Relaxed structures: P6/mmm AlB2(10-12) on Pnma BiCuS2(001)

4 cells of AlB2(10-12) on 3 of BiCuS2(001), with [10-1-1] along [100]; the film is strained by +1.0% and −2.3% in the plane and +0.0% along its normal. The learned potential PET-MAD placed the film on the substrate, for up to three pairs of terminations. DFT then relaxed up to 6 Å on each side of the interface, with the rest of the substrate held and the rest of the film rigid, and the same atoms of each slab alone.

The interface (32 Al, 64 B, 24 Bi, 24 Cu and 48 S atoms), relaxed in r2SCAN+rVV10:
192
Lattice="0 6.1787 0 -11.6752 0 0 0 0 53.76" pbc="T T F"
S -8.757 5.334 7.151
S -4.865 5.334 7.151
S -0.973 5.334 7.151
Cu -8.754 1.258 7.846
Cu -4.863 1.258 7.846
Cu -0.971 1.258 7.846
S -10.7 2.244 8.326
S -6.808 2.244 8.326
S -2.916 2.244 8.326
Bi -10.703 4.765 8.85
Bi -6.811 4.765 8.85
Bi -2.92 4.765 8.85
Bi -8.76 1.469 10.827
Bi -4.868 1.469 10.827
Bi -0.976 1.469 10.827
S -8.757 3.982 11.304
S -4.865 3.982 11.304
S -0.973 3.982 11.304
Cu -10.702 4.657 12.365
Cu -6.811 4.657 12.365
Cu -2.919 4.657 12.365
S -10.702 0.754 12.48
S -6.811 0.754 12.48
S -2.919 0.754 12.48
S -10.702 3.844 14.496
S -6.811 3.844 14.496
S -2.919 3.844 14.496
Cu -10.702 1.568 14.611
Cu -6.811 1.568 14.611
Cu -2.919 1.568 14.611
S -8.756 0.854 15.662
S -4.865 0.854 15.662
S -0.973 0.854 15.662
Bi -8.756 4.52 16.194
Bi -4.865 4.52 16.194
Bi -0.973 4.52 16.194
Bi -10.702 1.659 17.974
Bi -6.811 1.659 17.974
Bi -2.919 1.659 17.974
S -10.702 5.324 18.506
S -6.811 5.324 18.506
S -2.919 5.324 18.506
Cu -8.756 4.611 19.557
Cu -4.865 4.611 19.557
Cu -0.973 4.611 19.557
S -8.756 2.335 19.672
S -4.865 2.335 19.672
S -0.973 2.335 19.672
S -8.756 5.424 21.689
S -4.865 5.424 21.689
S -0.973 5.424 21.689
Cu -8.756 1.521 21.803
Cu -4.865 1.521 21.803
Cu -0.973 1.521 21.803
S -10.702 2.235 22.854
S -6.811 2.235 22.854
S -2.919 2.235 22.854
Bi -10.702 4.748 23.386
Bi -6.811 4.748 23.386
Bi -2.919 4.748 23.386
Bi -8.756 1.431 25.166
Bi -4.865 1.431 25.166
Bi -0.973 1.431 25.166
S -8.756 3.944 25.698
S -4.865 3.944 25.698
S -0.973 3.944 25.698
Cu -10.702 4.657 26.749
Cu -6.811 4.657 26.749
Cu -2.919 4.657 26.749
S -10.702 0.754 26.864
S -6.811 0.754 26.864
S -2.919 0.754 26.864
S -10.702 3.844 28.881
S -6.811 3.844 28.881
S -2.919 3.844 28.881
Cu -10.702 1.568 28.995
Cu -6.811 1.568 28.995
Cu -2.919 1.568 28.995
S -8.729 0.71 29.689
S -0.933 0.779 29.928
S -4.877 0.83 30.074
Bi -4.894 4.449 30.528
Bi -8.951 4.48 30.729
Bi -1.103 4.5 30.689
Bi -2.757 0.962 31.877
Bi -9.856 1.078 32.128
Bi -7.128 2.26 32.443
S -3.943 3.647 33.922
S -0.163 3.634 34.023
S -8.307 3.817 34.141
S -1.401 0.454 34.574
S -5.829 0.629 34.785
Al -2.227 4.549 34.949
S -9.544 0.634 34.985
Al -11.223 5.365 35.407
Cu -10.141 2.766 35.547
Al -7.646 5.492 35.515
Cu -1.469 2.338 35.749
Cu -4.683 2.535 35.708
Al -4.58 0.121 36.62
B -1.58 4.074 36.999
B -10.304 4.134 37.094
B -4.528 4.095 37.115
B -7.423 4.095 37.219
B -3.048 4.847 37.38
B -0.118 4.86 37.447
B -5.965 4.844 37.523
B -8.858 4.888 37.508
Al -8.836 2.51 37.707
Al -3.031 2.485 37.744
Al -6.045 2.529 37.808
Al -0.051 2.513 37.802
B -8.871 0.25 38.34
B -3.033 0.223 38.28
B -0.123 0.23 38.298
B -5.963 0.226 38.375
B -4.493 0.916 38.849
B -1.585 0.95 38.778
B -10.337 0.95 38.793
B -7.417 0.965 38.814
Al -1.581 4.815 39.142
Al -10.349 4.843 39.186
Al -4.488 4.769 39.269
Al -7.434 4.854 39.26
B -10.332 2.428 39.725
B -4.483 2.419 39.698
B -1.581 2.423 39.715
B -7.413 2.418 39.771
B -8.873 3.17 40.175
B -5.949 3.155 40.184
B -3.025 3.176 40.158
B -0.118 3.172 40.153
Al -8.882 0.83 40.59
Al -5.947 0.826 40.622
Al -3.016 0.817 40.606
Al -0.123 0.814 40.581
B -0.117 4.655 41.048
B -5.948 4.64 41.069
B -8.874 4.652 41.062
B -3.03 4.654 41.061
B -10.329 5.383 41.532
B -7.411 5.383 41.532
B -4.492 5.383 41.532
B -1.573 5.383 41.532
Al -10.329 3.027 41.991
Al -7.411 3.027 41.991
Al -4.492 3.027 41.991
Al -1.573 3.027 41.991
B -10.328 0.675 42.434
B -7.409 0.675 42.434
B -4.491 0.675 42.434
B -1.572 0.675 42.434
B -8.868 1.411 42.923
B -5.949 1.411 42.923
B -3.03 1.411 42.923
B -0.112 1.411 42.923
Al -8.872 5.231 43.373
Al -5.953 5.231 43.373
Al -3.034 5.231 43.373
Al -0.116 5.231 43.373
B -8.87 2.91 43.774
B -5.951 2.91 43.774
B -3.032 2.91 43.774
B -0.114 2.91 43.774
B -10.329 3.656 44.213
B -7.41 3.656 44.213
B -4.491 3.656 44.213
B -1.572 3.656 44.213
Al -10.331 1.166 44.741
Al -7.413 1.166 44.741
Al -4.494 1.166 44.741
Al -1.575 1.166 44.741
B -10.332 5.082 45.196
B -7.413 5.082 45.196
B -4.494 5.082 45.196
B -1.575 5.082 45.196
B -8.873 5.769 45.706
B -5.954 5.769 45.706
B -3.035 5.769 45.706
B -0.116 5.769 45.706
Al -8.874 3.416 46.128
Al -5.956 3.416 46.128
Al -3.037 3.416 46.128
Al -0.118 3.416 46.128
B -8.873 1.142 46.553
B -5.954 1.142 46.553
B -3.035 1.142 46.553
B -0.116 1.142 46.553
B -10.333 1.921 46.808
B -7.414 1.921 46.808
B -4.495 1.921 46.808
B -1.577 1.921 46.808

The strained slab of P6/mmm AlB2(10-12) alone (32 Al and 64 B atoms), relaxed in r2SCAN+rVV10:
96
Lattice="0 6.1787 0 -11.6752 0 0 0 0 24" pbc="T T F"
Al -8.832 2.926 6.769
Al -5.914 2.926 6.77
Al -2.995 2.926 6.769
Al -0.076 2.926 6.769
Al -10.292 0.541 7.034
Al -7.372 0.541 7.034
Al -4.454 0.54 7.033
Al -1.536 0.541 7.033
B -10.292 4.419 7.191
B -7.373 4.419 7.192
B -4.454 4.418 7.192
B -1.535 4.419 7.192
B -8.832 5.008 7.742
B -5.913 5.008 7.742
B -2.995 5.008 7.742
B -0.076 5.008 7.742
B -8.832 0.206 8.806
B -5.914 0.206 8.806
B -2.995 0.206 8.806
B -0.076 0.206 8.806
B -10.292 0.983 9.205
B -7.373 0.983 9.205
B -4.454 0.983 9.205
B -1.535 0.983 9.205
Al -10.292 4.703 9.542
Al -7.373 4.703 9.542
Al -4.454 4.702 9.543
Al -1.535 4.703 9.543
B -10.292 2.477 10.087
B -7.373 2.477 10.087
B -4.454 2.477 10.087
B -1.536 2.477 10.087
B -8.832 3.208 10.548
B -5.913 3.208 10.548
B -2.995 3.208 10.549
B -0.076 3.208 10.548
Al -8.832 0.906 10.935
Al -5.913 0.906 10.935
Al -2.995 0.906 10.935
Al -0.076 0.906 10.935
B -8.833 4.7 11.457
B -5.914 4.7 11.457
B -2.995 4.7 11.457
B -0.076 4.7 11.457
B -10.292 5.451 11.888
B -7.373 5.451 11.888
B -4.454 5.451 11.888
B -1.536 5.451 11.888
Al -10.292 3.096 12.347
Al -7.373 3.096 12.347
Al -4.454 3.096 12.347
Al -1.536 3.096 12.347
B -10.291 0.744 12.79
B -7.372 0.744 12.79
B -4.453 0.744 12.79
B -1.534 0.744 12.79
B -8.831 1.48 13.279
B -5.912 1.48 13.279
B -2.993 1.48 13.279
B -0.074 1.48 13.279
Al -8.835 5.3 13.73
Al -5.916 5.3 13.73
Al -2.997 5.3 13.73
Al -0.078 5.3 13.73
B -8.833 2.979 14.13
B -5.914 2.979 14.13
B -2.995 2.979 14.13
B -0.076 2.979 14.13
B -10.291 3.725 14.569
B -7.373 3.725 14.569
B -4.454 3.725 14.569
B -1.535 3.725 14.569
Al -10.294 1.235 15.097
Al -7.375 1.235 15.097
Al -4.457 1.235 15.097
Al -1.538 1.235 15.097
B -10.294 5.151 15.553
B -7.375 5.151 15.553
B -4.457 5.151 15.553
B -1.538 5.151 15.553
B -8.835 5.838 16.062
B -5.916 5.838 16.062
B -2.998 5.838 16.062
B -0.079 5.838 16.062
Al -8.837 3.485 16.484
Al -5.918 3.485 16.484
Al -3 3.485 16.484
Al -0.081 3.485 16.484
B -8.835 1.21 16.91
B -5.917 1.21 16.91
B -2.998 1.21 16.91
B -0.079 1.21 16.91
B -10.296 1.99 17.164
B -7.377 1.99 17.164
B -4.458 1.99 17.164
B -1.539 1.99 17.164

The interface (32 Al, 64 B, 24 Bi, 24 Cu and 48 S atoms), relaxed in r2SCAN+rVV10:
192
Lattice="0 6.1787 0 -11.6752 0 0 0 0 51.84" pbc="T T F"
S -8.757 5.334 6.554
S -4.865 5.334 6.554
S -0.973 5.334 6.554
Cu -8.754 1.258 7.249
Cu -4.863 1.258 7.249
Cu -0.971 1.258 7.249
S -10.7 2.244 7.729
S -6.808 2.244 7.729
S -2.916 2.244 7.729
Bi -10.703 4.765 8.252
Bi -6.811 4.765 8.252
Bi -2.92 4.765 8.252
Bi -8.76 1.469 10.23
Bi -4.868 1.469 10.23
Bi -0.976 1.469 10.23
S -8.757 3.982 10.707
S -4.865 3.982 10.707
S -0.973 3.982 10.707
Cu -10.702 4.657 11.768
Cu -6.811 4.657 11.768
Cu -2.919 4.657 11.768
S -10.702 0.754 11.882
S -6.811 0.754 11.882
S -2.919 0.754 11.882
S -10.702 3.844 13.899
S -6.811 3.844 13.899
S -2.919 3.844 13.899
Cu -10.702 1.568 14.014
Cu -6.811 1.568 14.014
Cu -2.919 1.568 14.014
S -8.756 0.854 15.065
S -4.865 0.854 15.065
S -0.973 0.854 15.065
Bi -8.756 4.52 15.597
Bi -4.865 4.52 15.597
Bi -0.973 4.52 15.597
Bi -10.702 1.659 17.377
Bi -6.811 1.659 17.377
Bi -2.919 1.659 17.377
S -10.702 5.324 17.909
S -6.811 5.324 17.909
S -2.919 5.324 17.909
Cu -8.756 4.611 18.96
Cu -4.865 4.611 18.96
Cu -0.973 4.611 18.96
S -8.756 2.335 19.075
S -4.865 2.335 19.075
S -0.973 2.335 19.075
S -8.756 5.424 21.091
S -4.865 5.424 21.091
S -0.973 5.424 21.091
Cu -8.756 1.521 21.206
Cu -4.865 1.521 21.206
Cu -0.973 1.521 21.206
S -10.702 2.235 22.257
S -6.811 2.235 22.257
S -2.919 2.235 22.257
Bi -10.702 4.748 22.789
Bi -6.811 4.748 22.789
Bi -2.919 4.748 22.789
Bi -8.756 1.431 24.569
Bi -4.865 1.431 24.569
Bi -0.973 1.431 24.569
S -8.756 3.944 25.101
S -4.865 3.944 25.101
S -0.973 3.944 25.101
Cu -10.702 4.657 26.152
Cu -6.811 4.657 26.152
Cu -2.919 4.657 26.152
S -10.702 0.754 26.267
S -6.811 0.754 26.267
S -2.919 0.754 26.267
S -10.702 3.844 28.284
S -6.811 3.844 28.284
S -2.919 3.844 28.284
Cu -10.702 1.568 28.398
Cu -6.811 1.568 28.398
Cu -2.919 1.568 28.398
S -0.974 0.696 29.032
S -8.715 0.836 29.399
S -4.905 0.839 29.403
Bi -0.973 4.472 29.945
Bi -8.715 4.549 30.002
Bi -4.905 4.551 30.001
Bi -11.052 1.746 31.3
Bi -2.538 1.742 31.299
S -10.761 5.536 32.169
S -2.853 5.534 32.168
S -6.808 5.023 32.457
Bi -6.81 1.548 32.625
Cu -8.812 5.783 33.477
Cu -4.802 5.784 33.475
Cu -0.97 5.811 33.576
S -9.517 2.879 33.825
S -4.092 2.879 33.823
S -0.968 3.02 33.879
B -9.7 1.159 34.745
B -3.912 1.159 34.743
B -0.968 1.287 34.797
B -6.806 1.45 34.978
B -11.196 0.566 35.179
B -2.416 0.566 35.178
B -8.239 0.555 35.27
B -5.373 0.555 35.268
Al -11.115 3.1 35.569
Al -2.496 3.099 35.568
Al -8.148 2.995 35.656
Al -5.464 2.995 35.653
B -8.258 5.246 36.18
B -5.353 5.245 36.179
B -11.185 5.288 36.187
B -2.427 5.288 36.186
B -9.72 4.535 36.642
B -3.892 4.535 36.642
B -6.806 4.523 36.687
B -0.968 4.551 36.669
Al -6.806 0.606 36.991
Al -9.738 0.666 36.953
Al -3.874 0.666 36.952
Al -0.969 0.696 36.953
B -9.721 3.029 37.516
B -3.891 3.029 37.515
B -0.968 3.043 37.526
B -6.806 3.06 37.625
B -11.183 2.285 37.978
B -8.264 2.287 37.998
B -5.348 2.287 37.998
B -2.428 2.285 37.978
Al -8.273 4.65 38.424
Al -5.339 4.65 38.424
Al -11.185 4.655 38.406
Al -2.427 4.655 38.405
B -11.185 0.811 38.895
B -8.267 0.801 38.892
B -5.344 0.801 38.892
B -2.427 0.811 38.895
B -9.727 0.064 39.351
B -6.806 0.07 39.362
B -3.885 0.063 39.351
B -0.969 0.065 39.35
Al -9.724 2.414 39.812
Al -6.806 2.414 39.812
Al -3.887 2.414 39.812
Al -0.968 2.414 39.812
B -9.724 4.77 40.27
B -6.806 4.77 40.27
B -3.887 4.77 40.27
B -0.968 4.77 40.27
B -11.183 4.03 40.74
B -8.264 4.03 40.74
B -5.345 4.03 40.74
B -2.427 4.03 40.74
Al -11.186 0.216 41.195
Al -8.268 0.216 41.195
Al -5.349 0.216 41.195
Al -2.43 0.216 41.195
B -11.183 2.537 41.608
B -8.264 2.537 41.608
B -5.345 2.537 41.608
B -2.426 2.537 41.608
B -9.722 1.801 42.071
B -6.804 1.801 42.071
B -3.885 1.801 42.071
B -0.966 1.801 42.071
Al -9.726 4.173 42.541
Al -6.807 4.173 42.541
Al -3.888 4.173 42.541
Al -0.969 4.173 42.541
B -9.724 0.363 43.028
B -6.805 0.363 43.028
B -3.886 0.363 43.028
B -0.968 0.363 43.028
B -11.184 5.827 43.511
B -8.265 5.827 43.511
B -5.346 5.827 43.511
B -2.427 5.827 43.511
Al -11.191 1.985 44.122
Al -8.273 1.985 44.122
Al -5.354 1.985 44.122
Al -2.435 1.985 44.122
B -11.186 4.274 44.362
B -8.267 4.274 44.362
B -5.348 4.274 44.362
B -2.429 4.274 44.362
B -9.727 3.513 44.664
B -6.809 3.513 44.664
B -3.89 3.513 44.664
B -0.971 3.513 44.664
Al -9.728 5.782 45.368
Al -6.809 5.782 45.368
Al -3.89 5.782 45.368
Al -0.971 5.782 45.368

The strained slab of P6/mmm AlB2(10-12) alone (32 Al and 64 B atoms), relaxed in r2SCAN+rVV10:
96
Lattice="0 6.1787 0 -11.6752 0 0 0 0 24" pbc="T T F"
B -9.725 1.448 6.792
B -6.806 1.447 6.793
B -3.888 1.448 6.792
B -0.969 1.447 6.793
B -11.184 0.683 7.119
B -8.266 0.683 7.119
B -5.346 0.683 7.119
B -2.429 0.683 7.119
Al -11.184 2.973 7.246
Al -8.265 2.973 7.247
Al -5.347 2.973 7.245
Al -2.428 2.973 7.247
B -11.186 5.261 7.961
B -8.266 5.261 7.962
B -5.348 5.261 7.961
B -2.428 5.261 7.961
B -9.726 4.529 8.442
B -6.806 4.528 8.442
B -3.888 4.529 8.442
B -0.969 4.528 8.443
Al -9.726 0.641 8.819
Al -6.807 0.641 8.82
Al -3.888 0.641 8.819
Al -0.969 0.641 8.82
B -9.726 3.065 9.403
B -6.807 3.064 9.404
B -3.888 3.065 9.403
B -0.969 3.064 9.404
B -11.185 2.316 9.846
B -8.267 2.316 9.846
B -5.348 2.316 9.846
B -2.429 2.316 9.846
Al -11.185 4.648 10.198
Al -8.266 4.648 10.198
Al -5.348 4.648 10.198
Al -2.429 4.648 10.198
B -11.186 0.823 10.723
B -8.266 0.822 10.723
B -5.348 0.823 10.723
B -2.429 0.823 10.723
B -9.726 0.076 11.176
B -6.807 0.075 11.176
B -3.888 0.075 11.176
B -0.97 0.075 11.177
Al -9.726 2.438 11.633
Al -6.807 2.438 11.633
Al -3.888 2.438 11.633
Al -0.969 2.438 11.633
B -9.726 4.794 12.091
B -6.807 4.794 12.091
B -3.888 4.794 12.091
B -0.969 4.794 12.091
B -11.184 4.055 12.561
B -8.266 4.055 12.561
B -5.347 4.055 12.561
B -2.428 4.055 12.561
Al -11.188 0.24 13.015
Al -8.269 0.24 13.015
Al -5.35 0.24 13.015
Al -2.431 0.24 13.015
B -11.184 2.561 13.428
B -8.265 2.561 13.428
B -5.346 2.561 13.428
B -2.428 2.561 13.428
B -9.724 1.825 13.891
B -6.805 1.825 13.891
B -3.886 1.825 13.891
B -0.967 1.825 13.891
Al -9.727 4.197 14.362
Al -6.808 4.197 14.362
Al -3.889 4.197 14.362
Al -0.971 4.197 14.362
B -9.725 0.388 14.848
B -6.807 0.388 14.848
B -3.888 0.388 14.848
B -0.969 0.388 14.848
B -11.185 5.852 15.332
B -8.266 5.852 15.332
B -5.347 5.852 15.332
B -2.429 5.852 15.332
Al -11.193 2.01 15.943
Al -8.274 2.01 15.943
Al -5.355 2.01 15.943
Al -2.436 2.01 15.943
B -11.187 4.299 16.183
B -8.269 4.299 16.183
B -5.35 4.299 16.183
B -2.431 4.299 16.183
B -9.729 3.538 16.485
B -6.81 3.538 16.485
B -3.891 3.538 16.485
B -0.972 3.538 16.485
Al -9.729 5.807 17.189
Al -6.81 5.807 17.189
Al -3.891 5.807 17.189
Al -0.973 5.807 17.189
